Relaxed surfaces of Sn5Ti8C8Ta4 (P-6m2)

Miller indices refer to the conventional cell with roughly a = 3.2 Å, c = 40.3 Å. A slab's termination, or an adsorbate's site, needn't be the most stable one. Unless it was free, the lattice is the bulk crystal's, which may come from another functional.

A (0001) slab (8 C, 5 Sn, 4 Ta and 8 Ti atoms), relaxed in r2SCAN:
25
Lattice="3.1702 0 0 -1.5851 2.7455 0 0 0 52.2787" pbc="T T F"
Sn 0 0 7.228
Ti 0 1.83 9.729
C 1.585 0.915 10.774
Ta 0 0 12.093
C 0 1.83 13.397
Ti 1.585 0.915 14.451
Sn 0 0 16.767
Ti 1.585 0.915 19.08
C 0 1.83 20.14
Ta 0 0 21.453
C 1.585 0.915 22.765
Ti 0 1.83 23.825
Sn 0 0 26.139
Ti 0 1.83 28.454
C 1.585 0.915 29.514
Ta 0 0 30.826
C 0 1.83 32.138
Ti 1.585 0.915 33.199
Sn 0 0 35.512
Ti 1.585 0.915 37.828
C 0 1.83 38.881
Ta 0 0 40.185
C 1.585 0.915 41.505
Ti 0 1.83 42.549
Sn 0 0 45.051
